Relaxed surfaces of SbCuLi2 (F-43m)

Miller indices refer to the conventional cell with roughly a = 6.2 Å. A slab's termination, or an adsorbate's site, needn't be the most stable one. Unless it was free, the lattice is the bulk crystal's, which may come from another functional.

A (111) slab (4 Cu, 8 Li and 4 Sb atoms), relaxed in r2SCAN with the first 6 atoms held:
16
Lattice="4.4528 0 0 -2.2264 3.8563 0 0 0 27.914" pbc="T T F"
Cu 0 0 11.685
Sb 0 2.571 12.594
Li 2.226 1.285 13.503
Li 0 0 14.411
Cu 0 2.571 15.32
Sb 2.226 1.285 16.229
Li 0 2.571 7.19
Cu 2.226 1.285 8.335
Sb 0 0 8.646
Li 0 2.571 9.858
Li 2.226 1.285 10.937
Li 0 0 17.187
Li 0 2.571 18.236
Cu 2.226 1.285 19.117
Sb 0 0 19.887
Li 0 2.571 20.943

A (110) slab (7 Cu, 14 Li and 7 Sb atoms), relaxed in r2SCAN:
28
Lattice="4.4528 0 0 0 6.2973 0 0 0 27.6385" pbc="T T F"
Li 2.226 4.968 6.923
Sb 0 0.08 7.054
Li 0 3.048 7.262
Cu 2.226 1.349 7.506
Sb 2.226 3.223 9.3
Li 0 1.506 9.375
Cu 0 4.785 9.362
Li 2.226 6.173 9.472
Li 0 3.16 11.545
Sb 0 0.009 11.612
Cu 2.226 1.591 11.585
Li 2.226 4.713 11.618
Li 2.226 0.021 13.819
Li 0 1.604 13.819
Sb 2.226 3.153 13.819
Cu 0 4.724 13.819
Sb 0 0.009 16.026
Li 2.226 4.713 16.021
Cu 2.226 1.591 16.053
Li 0 3.16 16.094
Li 2.226 6.173 18.167
Li 0 1.506 18.264
Sb 2.226 3.223 18.338
Cu 0 4.785 18.277
Cu 2.226 1.349 20.133
Li 0 3.048 20.377
Sb 0 0.08 20.585
Li 2.226 4.968 20.716

A (111) slab (8 Cu, 16 Li and 8 Sb atoms), relaxed in r2SCAN with the first 14 atoms held:
32
Lattice="4.4528 0 0 0 7.7125 0 0 0 28.8229" pbc="T T F"
Cu 0 0 11.685
Cu 2.226 3.856 11.685
Sb 0 2.571 12.594
Sb 2.226 6.427 12.594
Li 2.226 1.285 13.503
Li 0 5.142 13.503
Li 0 0 14.411
Li 2.226 3.856 14.411
Cu 0 2.571 15.32
Cu 2.226 6.427 15.32
Sb 2.226 1.285 16.229
Sb 0 5.142 16.229
Li 0 0 17.138
Li 2.226 3.856 17.138
Li 0 2.502 7.363
Cu 2.226 1.261 8.509
Cu 0 5.118 8.476
Sb 2.226 3.816 8.735
Sb 0 7.706 8.864
Li 2.226 6.392 9.564
Li 0 2.572 9.923
Li 2.226 1.204 10.932
Li 0 5.212 10.924
Li 0 2.592 18.086
Li 2.226 6.413 18.06
Cu 2.226 1.303 18.804
Cu 0 5.155 19.012
Sb 2.226 3.813 19.839
Sb 0 0.067 19.995
Li 0 2.88 20.792
Li 2.226 6.257 20.783
Li 2.226 1.31 21.246

A (331) slab (8 Cu, 16 Li and 8 Sb atoms), relaxed in r2SCAN with the first 12 atoms held:
32
Lattice="4.4528 0 0 2.2264 9.7047 0 0 0 25.4764" pbc="T T F"
Sb 4.453 7.151 10.752
Li 2.226 5.619 11.113
Li 4.453 4.086 11.474
Cu 2.226 2.554 11.835
Sb 4.453 1.022 12.196
Li 4.453 9.194 12.558
Li 2.226 7.662 12.919
Cu 4.453 6.129 13.28
Sb 2.226 4.597 13.641
Li 4.453 3.065 14.002
Li 2.226 1.532 14.363
Cu 0 0 14.725
Li 4.453 2.91 7.243
Sb 4.453 0.033 7.793
Cu 2.226 1.375 7.932
Li 4.453 8.334 8.033
Li 2.226 6.691 8.667
Sb 2.226 3.744 8.974
Cu 4.453 5.069 9.165
Li 4.453 2.034 9.692
Li 2.226 0.399 10.18
Cu 2.226 8.706 10.417
Sb 4.453 8.234 15.082
Li 2.226 6.549 15.458
Li 4.453 4.876 15.815
Cu 2.226 3.527 16.342
Sb 4.453 2.035 16.542
Li 2.226 0.71 17.054
Li 2.226 8.482 17.158
Cu 4.453 6.828 17.28
Sb 2.226 5.718 18.031
Li 4.453 4.144 18.467

A (221) slab (10 Cu, 20 Li and 10 Sb atoms), relaxed in r2SCAN with the first 16 atoms held:
40
Lattice="4.4528 0 0 0 13.3585 0 0 0 25.3002" pbc="T T F"
Li 2.226 5.937 10.813
Cu 0 12.616 10.813
Li 0 4.453 11.338
Sb 2.226 11.132 11.338
Cu 2.226 2.969 11.863
Li 0 9.648 11.863
Sb 0 1.484 12.388
Li 2.226 8.164 12.388
Li 2.226 0 12.912
Cu 0 6.679 12.912
Sb 2.226 5.195 13.437
Li 0 11.874 13.437
Li 0 3.711 13.962
Cu 2.226 10.39 13.962
Li 2.226 2.226 14.487
Sb 0 8.906 14.487
Li 0 2.772 7.25
Sb 0 0.011 8.099
Cu 2.226 1.356 8.102
Li 2.226 6.743 8.266
Li 2.226 11.995 8.544
Sb 2.226 3.839 8.854
Cu 0 5.156 8.935
Li 0 10.429 9.275
Li 0 2.206 9.784
Sb 0 7.547 9.964
Cu 2.226 8.916 9.971
Li 2.226 0.649 10.458
Cu 0 0.73 15.11
Li 2.226 7.296 15.06
Sb 2.226 12.606 15.499
Li 0 5.674 15.596
Li 0 11.325 16.145
Cu 2.226 4.412 16.337
Li 2.226 9.406 16.507
Sb 0 2.979 16.582
Cu 0 7.775 16.844
Li 2.226 1.485 17.197
Sb 2.226 6.781 17.722
Li 0 5.213 18.289
